Relaxed structures from a DFT study of these cases:
- interstitial H in VC (Fm-3m)
- a neutral C vacancy in VC (Fm-3m)
- H trapped at a vacancy of C in VC (Fm-3m)
- a neutral V vacancy in VC (Fm-3m); reconstructed, with host C displaced off the lattice sites
- H trapped at a vacancy of V in VC (Fm-3m)
- H migration by the interstitial mechanism in VC (Fm-3m)

They can include metastable forms, forms that only their symmetry keeps from distorting, and reference structures, such as a clean host or a free molecule. Many lattices were held, and may come from another functional. Learned potentials proposed many of the starting structures, and made any amorphous part.

A supercell (64 C, 1 H and 63 V atoms), relaxed in r2SCAN:
128
Lattice="0 8.3036 8.3036 8.3036 0 8.3036 8.3036 8.3036 0" pbc="T T T"
C 0.524 0.525 0.402
C 7.78 7.78 0.393
C 2.091 2.091 2.082
V 4.159 2.085 2.087
V 2.085 4.16 2.087
C 4.151 4.152 2.09
V 6.219 4.152 2.084
V 4.151 6.22 2.084
C 6.213 6.214 2.078
C 8.298 6.241 4.146
V 6.271 6.272 4.133
V 10.325 6.278 4.112
C 6.24 8.299 4.146
C 10.366 8.31 4.146
V 6.277 10.326 4.112
V 10.338 10.339 4.147
C 8.309 10.367 4.146
C 4.153 2.083 4.155
C 2.082 4.154 4.155
V 4.154 4.155 4.164
C 6.221 4.151 4.155
C 4.15 6.222 4.155
V 8.304 8.305 4.279
V 4.164 2.075 6.233
C 6.25 2.052 6.231
V 8.305 2.195 6.205
V 6.229 4.136 6.237
C 8.303 4.146 6.232
V 2.075 4.165 6.233
C 4.152 4.153 6.228
V 4.135 6.229 6.238
C 6.219 6.22 6.226
V 8.305 6.182 6.219
C 10.382 6.225 6.216
C 2.051 6.251 6.231
V 2.194 8.307 6.204
C 4.145 8.305 6.232
V 6.181 8.306 6.219
C 8.302 8.303 6.236
V 10.428 8.309 6.222
C 12.459 8.302 6.229
V 14.404 8.305 6.208
C 6.224 10.383 6.216
V 8.309 10.429 6.222
C 10.387 10.388 6.228
C 8.301 12.46 6.229
V 8.303 14.405 6.207
C 8.348 1.874 8.316
V 6.214 2.087 8.287
C 6.236 4.145 8.303
V 8.308 4.164 8.307
C 10.388 4.17 8.298
V 2.087 6.215 8.288
C 4.144 6.237 8.303
V 6.198 6.199 8.319
C 8.299 6.211 8.307
V 10.405 6.203 8.308
C 12.435 6.217 8.298
C 1.873 8.349 8.316
V 4.163 8.309 8.307
C 6.21 8.3 8.307
V 8.304 8.305 8.301
C 10.396 8.308 8.305
V 12.446 8.3 8.309
C 14.733 8.26 8.316
C 4.169 10.389 8.298
V 6.202 10.406 8.308
C 8.307 10.397 8.305
V 10.406 10.407 8.297
C 12.462 10.37 8.304
C 6.216 12.436 8.298
V 8.299 12.447 8.309
C 10.369 12.463 8.304
V 12.454 12.455 8.306
C 8.259 14.734 8.315
V 8.327 2.151 10.385
C 8.31 4.13 10.379
C 6.219 6.22 10.38
V 8.305 6.214 10.388
C 10.378 6.229 10.385
V 2.151 8.328 10.385
C 4.129 8.311 10.379
V 6.213 8.306 10.388
C 8.303 8.304 10.377
V 10.393 8.297 10.395
C 12.477 8.297 10.376
V 14.456 8.277 10.383
C 14.566 10.346 10.369
C 6.228 10.379 10.385
V 8.296 10.394 10.395
C 10.386 10.387 10.379
V 12.488 10.371 10.368
V 14.538 12.425 10.37
C 8.296 12.478 10.376
V 10.37 12.489 10.368
C 12.454 12.455 10.376
V 8.276 14.457 10.383
V 12.424 14.539 10.37
C 10.345 14.567 10.369
V 8.305 8.305 12.35
C 12.459 10.383 12.442
C 10.383 12.46 12.442
V 12.452 12.453 12.437
C 14.525 12.451 12.443
C 12.45 14.526 12.443
V 8.303 4.153 12.453
C 8.3 6.231 12.463
V 6.264 6.265 12.467
V 10.344 6.261 12.476
V 4.152 8.304 12.453
C 6.231 8.301 12.462
C 10.376 8.305 12.461
V 12.449 8.302 12.454
V 6.26 10.346 12.476
V 10.346 10.347 12.48
C 8.305 10.377 12.461
V 8.301 12.45 12.454
H 8.307 8.309 14.356
C 10.362 10.363 14.533
V 12.45 10.383 14.518
V 10.382 12.451 14.518
C 12.454 12.455 14.505
V 14.525 12.45 14.513
V 12.449 14.526 14.513
C 14.546 14.547 14.534
V 10.492 10.493 16.563
V 12.453 12.454 16.601
V 14.413 14.414 16.571
